Relaxed structures: P-6m2 WN(10-12) on P63/mmc CuAlO2(10-10)

2 cells of WN(10-12) on 1 of CuAlO2(10-10), with [1-210] along [1-210]; the film is strained by −0.4% and −1.1% in the plane and +0.9% along its normal. The learned potential PET-MAD placed the film on the substrate, for up to three pairs of terminations. DFT then relaxed up to 6 Å on each side of the interface, with the rest of the substrate held and the rest of the film rigid, and the same atoms of each slab alone.

The strained slab of P-6m2 WN(10-12) alone (20 N and 20 W atoms), relaxed in r2SCAN+rVV10:
40
Lattice="2.8335 0 0 0 11.297 0 0 0 25.6" pbc="T T F"
W 1.407 0.9 6.95
W 1.406 6.549 6.95
N 2.819 5.017 7.641
N 2.819 10.666 7.64
W 2.818 2.986 7.997
W 2.818 8.634 7.997
N 1.402 1.638 8.856
N 1.402 7.287 8.856
W 1.403 5.099 9.262
W 1.403 10.747 9.262
N 2.819 3.708 10.121
N 2.819 9.357 10.121
W 2.819 1.605 10.521
W 2.819 7.254 10.521
N 1.402 0.181 11.32
N 1.402 5.83 11.32
W 1.402 3.693 11.793
W 1.402 9.342 11.793
N 2.819 2.297 12.613
N 2.819 7.946 12.613
W 2.818 0.168 13.031
W 2.818 5.817 13.031
N 1.403 4.395 13.859
N 1.403 10.044 13.859
W 1.403 2.249 14.28
W 1.403 7.898 14.28
N 2.821 0.842 15.152
N 2.821 6.491 15.152
W 2.821 4.399 15.49
W 2.821 10.047 15.49
N 1.405 2.98 16.272
N 1.405 8.628 16.272
W 1.404 0.81 16.841
W 1.404 6.458 16.841
N 2.822 5.072 17.473
N 2.822 10.721 17.473
W 2.819 3 17.908
W 2.819 8.649 17.908
N 1.403 1.869 18.642
N 1.403 7.518 18.642
